Relaxed structures from a DFT study of CNH adsorbed on Si-terminated tetragonal MoSi2(112)

They can include metastable forms and reference structures, such as a clean host or a free molecule. Learned potentials proposed many of the starting structures, and made any amorphous part.

A slab (CHMo24NSi60), relaxed in rev-vdW-DF2 with the first 48 atoms held:
87
Lattice="12.8556 0 0 -3.222 9.6417 0 0 0 22.5" pbc="T T F"
Si 3.178 3.18 6
Si 9.606 3.18 6
Si -0.039 6.394 6
Si 6.389 6.394 6
Si 3.172 9.608 6
Si 9.6 9.608 6
Si 5.609 2.397 6.673
Si 12.036 2.397 6.673
Si 2.392 5.611 6.673
Si 8.82 5.611 6.673
Si -0.825 8.825 6.673
Si 5.603 8.825 6.673
Mo 1.581 1.583 7.321
Mo 8.009 1.583 7.321
Mo 4.793 4.797 7.321
Mo 11.22 4.797 7.321
Mo 1.576 8.011 7.321
Mo 8.004 8.011 7.321
Si 3.982 0.769 7.968
Si 10.41 0.769 7.968
Si 0.765 3.983 7.968
Si 7.193 3.983 7.968
Si 3.977 7.197 7.968
Si 10.404 7.197 7.968
Si 3.196 3.199 8.641
Si 9.624 3.199 8.641
Si -0.02 6.413 8.641
Si 6.407 6.413 8.641
Si 3.191 9.627 8.641
Si 9.619 9.627 8.641
Mo 5.597 2.385 9.289
Mo 12.024 2.385 9.289
Mo 2.38 5.599 9.289
Mo 8.808 5.599 9.289
Mo -0.836 8.813 9.289
Mo 5.591 8.813 9.289
Si 1.57 1.571 9.937
Si 7.997 1.571 9.937
Si 4.781 4.785 9.937
Si 11.209 4.785 9.937
Si 1.564 7.999 9.937
Si 7.992 7.999 9.937
Si 4 0.787 10.609
Si 10.428 0.787 10.609
Si 0.784 4.001 10.609
Si 7.212 4.001 10.609
Si 3.995 7.215 10.609
Si 10.423 7.215 10.609
Mo 3.188 3.197 11.274
Mo 9.619 3.195 11.264
Mo -0.026 6.416 11.295
Mo 6.405 6.399 11.271
Mo 3.177 9.608 11.274
Mo 9.614 9.613 11.265
Si -0.862 8.861 11.837
Si 5.645 2.38 11.891
Si 12.044 2.387 11.852
Si 2.388 5.614 11.857
Si 8.818 5.619 11.859
Si 5.607 8.842 11.859
Si 4.819 4.808 12.631
Si 1.63 8.002 12.636
Si 1.571 1.563 12.742
Si 11.209 4.758 12.688
Si 8.023 8.004 12.73
Si 7.968 1.539 12.863
Mo 3.988 0.88 13.125
Mo 10.462 0.802 13.151
Mo 0.83 4.016 13.188
Mo 7.219 4.001 13.199
Mo -2.393 7.242 13.206
Mo 4.025 7.207 13.164
Si 9.64 3.135 13.864
Si 3.208 3.195 13.854
Si -0.038 6.237 13.877
Si 6.424 6.356 13.871
Si 9.645 9.585 13.879
Si 3.358 9.482 13.985
Si -0.642 2.303 14.344
Si 2.606 5.538 14.347
Si 9.031 5.518 14.324
Si -0.203 8.519 14.261
Si 5.838 8.732 14.351
Si 5.502 2.573 14.509
C 5.239 0.702 14.946
N 3.937 0.204 15.271
H 3.382 0.831 15.866

A slab (CHMo24NSi60), relaxed in rev-vdW-DF2 with the first 48 atoms held:
87
Lattice="12.8556 0 0 -3.222 9.6417 0 0 0 22.5" pbc="T T F"
Si 3.178 3.18 6
Si 9.606 3.18 6
Si -0.039 6.394 6
Si 6.389 6.394 6
Si 3.172 9.608 6
Si 9.6 9.608 6
Si 5.609 2.397 6.673
Si 12.036 2.397 6.673
Si 2.392 5.611 6.673
Si 8.82 5.611 6.673
Si -0.825 8.825 6.673
Si 5.603 8.825 6.673
Mo 1.581 1.583 7.321
Mo 8.009 1.583 7.321
Mo 4.793 4.797 7.321
Mo 11.22 4.797 7.321
Mo 1.576 8.011 7.321
Mo 8.004 8.011 7.321
Si 3.982 0.769 7.968
Si 10.41 0.769 7.968
Si 0.765 3.983 7.968
Si 7.193 3.983 7.968
Si 3.977 7.197 7.968
Si 10.404 7.197 7.968
Si 3.196 3.199 8.641
Si 9.624 3.199 8.641
Si -0.02 6.413 8.641
Si 6.407 6.413 8.641
Si 3.191 9.627 8.641
Si 9.619 9.627 8.641
Mo 5.597 2.385 9.289
Mo 12.024 2.385 9.289
Mo 2.38 5.599 9.289
Mo 8.808 5.599 9.289
Mo -0.836 8.813 9.289
Mo 5.591 8.813 9.289
Si 1.57 1.571 9.937
Si 7.997 1.571 9.937
Si 4.781 4.785 9.937
Si 11.209 4.785 9.937
Si 1.564 7.999 9.937
Si 7.992 7.999 9.937
Si 4 0.787 10.609
Si 10.428 0.787 10.609
Si 0.784 4.001 10.609
Si 7.212 4.001 10.609
Si 3.995 7.215 10.609
Si 10.423 7.215 10.609
Mo 3.187 3.18 11.287
Mo 9.617 3.186 11.258
Mo -0.033 6.408 11.258
Mo 6.397 6.401 11.272
Mo 3.188 9.621 11.284
Mo 9.614 9.62 11.269
Si 8.823 5.612 11.841
Si -0.826 8.817 11.835
Si 5.598 2.424 11.883
Si 12.041 2.394 11.854
Si 2.405 5.611 11.862
Si 5.607 8.817 11.854
Si 8.056 1.568 12.623
Si 1.574 1.599 12.713
Si 11.197 4.794 12.718
Si 1.569 8.027 12.692
Si 8.004 8.004 12.723
Si 4.802 4.779 12.762
Mo 4.058 0.816 13.233
Mo 10.455 0.812 13.176
Mo 0.77 4.036 13.157
Mo 7.247 3.999 13.17
Mo -2.415 7.23 13.169
Mo 4.016 7.238 13.165
Si -0.066 6.432 13.843
Si 12.817 0.011 13.861
Si 9.589 3.183 13.858
Si 3.05 3.412 13.899
Si 6.404 6.367 13.87
Si 3.22 9.543 13.884
Si 8.87 5.656 14.318
Si 5.759 8.768 14.339
Si -0.888 8.967 14.299
Si 11.967 2.585 14.355
Si 2.248 5.884 14.376
Si 6.142 2.161 14.489
C 4.034 2.168 14.847
N 4.946 2.304 15.857
H 4.875 3.134 16.459

A slab (CHMo24NSi60), relaxed in rev-vdW-DF2 with the first 48 atoms held:
87
Lattice="12.8556 0 0 -3.222 9.6417 0 0 0 22.5" pbc="T T F"
Si 3.178 3.18 6
Si 9.606 3.18 6
Si -0.039 6.394 6
Si 6.389 6.394 6
Si 3.172 9.608 6
Si 9.6 9.608 6
Si 5.609 2.397 6.673
Si 12.036 2.397 6.673
Si 2.392 5.611 6.673
Si 8.82 5.611 6.673
Si -0.825 8.825 6.673
Si 5.603 8.825 6.673
Mo 1.581 1.583 7.321
Mo 8.009 1.583 7.321
Mo 4.793 4.797 7.321
Mo 11.22 4.797 7.321
Mo 1.576 8.011 7.321
Mo 8.004 8.011 7.321
Si 3.982 0.769 7.968
Si 10.41 0.769 7.968
Si 0.765 3.983 7.968
Si 7.193 3.983 7.968
Si 3.977 7.197 7.968
Si 10.404 7.197 7.968
Si 3.196 3.199 8.641
Si 9.624 3.199 8.641
Si -0.02 6.413 8.641
Si 6.407 6.413 8.641
Si 3.191 9.627 8.641
Si 9.619 9.627 8.641
Mo 5.597 2.385 9.289
Mo 12.024 2.385 9.289
Mo 2.38 5.599 9.289
Mo 8.808 5.599 9.289
Mo -0.836 8.813 9.289
Mo 5.591 8.813 9.289
Si 1.57 1.571 9.937
Si 7.997 1.571 9.937
Si 4.781 4.785 9.937
Si 11.209 4.785 9.937
Si 1.564 7.999 9.937
Si 7.992 7.999 9.937
Si 4 0.787 10.609
Si 10.428 0.787 10.609
Si 0.784 4.001 10.609
Si 7.212 4.001 10.609
Si 3.995 7.215 10.609
Si 10.423 7.215 10.609
Mo 3.183 3.186 11.263
Mo 9.615 3.192 11.279
Mo -0.025 6.409 11.251
Mo 6.405 6.411 11.29
Mo 3.179 9.614 11.259
Mo 9.604 9.621 11.261
Si 5.593 2.401 11.844
Si 2.404 5.609 11.843
Si -0.811 8.831 11.84
Si 12.039 2.393 11.878
Si 8.828 5.605 11.866
Si 5.611 8.816 11.852
Si 7.934 1.538 12.622
Si -1.615 4.836 12.588
Si 1.557 8.021 12.746
Si 8.005 8.016 12.736
Si 1.559 1.593 12.751
Si 4.769 4.805 12.756
Mo 4.024 0.809 13.17
Mo 10.46 0.827 13.195
Mo 0.799 4.034 13.175
Mo 7.227 4.025 13.162
Mo -2.42 7.24 13.151
Mo 4.011 7.234 13.169
Si 9.342 2.95 13.915
Si 3.14 3.215 13.862
Si -0.104 6.426 13.854
Si 6.387 6.42 13.896
Si 3.158 9.634 13.876
Si 9.565 9.64 13.868
Si 5.541 2.59 14.322
Si 2.267 5.849 14.302
Si 5.591 8.95 14.328
Si -0.934 9.044 14.3
Si 8.851 5.722 14.411
Si 11.869 2.794 14.455
C 10.41 3.76 15.196
N 9.942 4.898 15.725
H 10.546 5.459 16.337

A slab (CHMo24NSi60), relaxed in rev-vdW-DF2 with the first 48 atoms held:
87
Lattice="12.8556 0 0 -3.222 9.6417 0 0 0 22.5" pbc="T T F"
Si 3.178 3.18 6
Si 9.606 3.18 6
Si -0.039 6.394 6
Si 6.389 6.394 6
Si 3.172 9.608 6
Si 9.6 9.608 6
Si 5.609 2.397 6.673
Si 12.036 2.397 6.673
Si 2.392 5.611 6.673
Si 8.82 5.611 6.673
Si -0.825 8.825 6.673
Si 5.603 8.825 6.673
Mo 1.581 1.583 7.321
Mo 8.009 1.583 7.321
Mo 4.793 4.797 7.321
Mo 11.22 4.797 7.321
Mo 1.576 8.011 7.321
Mo 8.004 8.011 7.321
Si 3.982 0.769 7.968
Si 10.41 0.769 7.968
Si 0.765 3.983 7.968
Si 7.193 3.983 7.968
Si 3.977 7.197 7.968
Si 10.404 7.197 7.968
Si 3.196 3.199 8.641
Si 9.624 3.199 8.641
Si -0.02 6.413 8.641
Si 6.407 6.413 8.641
Si 3.191 9.627 8.641
Si 9.619 9.627 8.641
Mo 5.597 2.385 9.289
Mo 12.024 2.385 9.289
Mo 2.38 5.599 9.289
Mo 8.808 5.599 9.289
Mo -0.836 8.813 9.289
Mo 5.591 8.813 9.289
Si 1.57 1.571 9.937
Si 7.997 1.571 9.937
Si 4.781 4.785 9.937
Si 11.209 4.785 9.937
Si 1.564 7.999 9.937
Si 7.992 7.999 9.937
Si 4 0.787 10.609
Si 10.428 0.787 10.609
Si 0.784 4.001 10.609
Si 7.212 4.001 10.609
Si 3.995 7.215 10.609
Si 10.423 7.215 10.609
Mo 3.183 3.18 11.274
Mo 9.619 3.185 11.265
Mo -0.029 6.411 11.274
Mo 6.402 6.409 11.264
Mo 3.188 9.613 11.271
Mo 9.613 9.63 11.296
Si 11.998 2.434 11.835
Si 5.612 2.414 11.86
Si 2.429 5.595 11.892
Si 8.827 5.602 11.852
Si -0.828 8.827 11.857
Si 5.602 8.834 11.859
Si 1.636 1.574 12.636
Si 1.603 8.021 12.632
Si 8.028 1.577 12.73
Si 11.209 4.778 12.742
Si 7.992 7.973 12.69
Si 4.752 4.754 12.862
Mo 0.771 4.094 13.124
Mo 4.032 0.778 13.163
Mo 10.468 0.815 13.206
Mo 7.245 4.016 13.151
Mo -2.387 7.23 13.188
Mo 4.005 7.215 13.199
Si 9.65 3.16 13.879
Si 6.425 6.349 13.864
Si -0.009 6.41 13.854
Si 9.602 9.452 13.877
Si 3.208 9.57 13.871
Si 3.364 3.053 13.985
Si -0.2 2.092 14.259
Si 8.99 5.521 14.344
Si 5.812 8.735 14.324
Si -0.611 8.753 14.347
Si 5.842 2.305 14.352
Si 2.286 5.786 14.509
C 2.022 3.914 14.946
N 0.72 3.416 15.269
H 0.164 4.04 15.866

A slab (CHMo24NSi60), relaxed in rev-vdW-DF2 with the first 48 atoms held:
87
Lattice="12.8556 0 0 -3.222 9.6417 0 0 0 22.5" pbc="T T F"
Si 3.178 3.18 6
Si 9.606 3.18 6
Si -0.039 6.394 6
Si 6.389 6.394 6
Si 3.172 9.608 6
Si 9.6 9.608 6
Si 5.609 2.397 6.673
Si 12.036 2.397 6.673
Si 2.392 5.611 6.673
Si 8.82 5.611 6.673
Si -0.825 8.825 6.673
Si 5.603 8.825 6.673
Mo 1.581 1.583 7.321
Mo 8.009 1.583 7.321
Mo 4.793 4.797 7.321
Mo 11.22 4.797 7.321
Mo 1.576 8.011 7.321
Mo 8.004 8.011 7.321
Si 3.982 0.769 7.968
Si 10.41 0.769 7.968
Si 0.765 3.983 7.968
Si 7.193 3.983 7.968
Si 3.977 7.197 7.968
Si 10.404 7.197 7.968
Si 3.196 3.199 8.641
Si 9.624 3.199 8.641
Si -0.02 6.413 8.641
Si 6.407 6.413 8.641
Si 3.191 9.627 8.641
Si 9.619 9.627 8.641
Mo 5.597 2.385 9.289
Mo 12.024 2.385 9.289
Mo 2.38 5.599 9.289
Mo 8.808 5.599 9.289
Mo -0.836 8.813 9.289
Mo 5.591 8.813 9.289
Si 1.57 1.571 9.937
Si 7.997 1.571 9.937
Si 4.781 4.785 9.937
Si 11.209 4.785 9.937
Si 1.564 7.999 9.937
Si 7.992 7.999 9.937
Si 4 0.787 10.609
Si 10.428 0.787 10.609
Si 0.784 4.001 10.609
Si 7.212 4.001 10.609
Si 3.995 7.215 10.609
Si 10.423 7.215 10.609
Mo 3.186 3.191 11.261
Mo 9.612 3.197 11.28
Mo -0.028 6.396 11.258
Mo 6.417 6.42 11.309
Mo 3.18 9.617 11.268
Mo 9.613 9.626 11.319
Si 5.617 2.393 11.864
Si 12.025 2.397 11.89
Si 2.39 5.615 11.859
Si 8.816 5.602 11.909
Si -0.812 8.818 11.874
Si 5.57 8.826 11.909
Si 7.968 8.067 12.36
Si 1.609 1.626 12.65
Si 7.996 1.581 12.705
Si 4.74 4.764 12.69
Si 11.229 4.794 12.704
Si 1.557 8 12.725
Mo 4.009 0.809 13.169
Mo 10.442 0.77 13.197
Mo 0.803 4.023 13.182
Mo 7.237 4.018 13.206
Mo 4.023 7.23 13.198
Mo 10.43 7.22 13.179
Si 6.286 0.002 13.863
Si 9.629 3.134 13.866
Si 3.143 3.208 13.869
Si 6.288 6.294 13.91
Si -0.06 6.437 13.853
Si 9.618 9.641 14.049
C 8.405 8.178 14.147
Si -0.846 2.532 14.402
Si 5.494 2.633 14.366
Si 2.346 5.775 14.366
Si -0.828 8.935 14.382
Si 5.313 9.229 14.44
Si 8.932 5.615 14.457
N 7.724 7.148 14.915
H 7.513 7.372 15.899
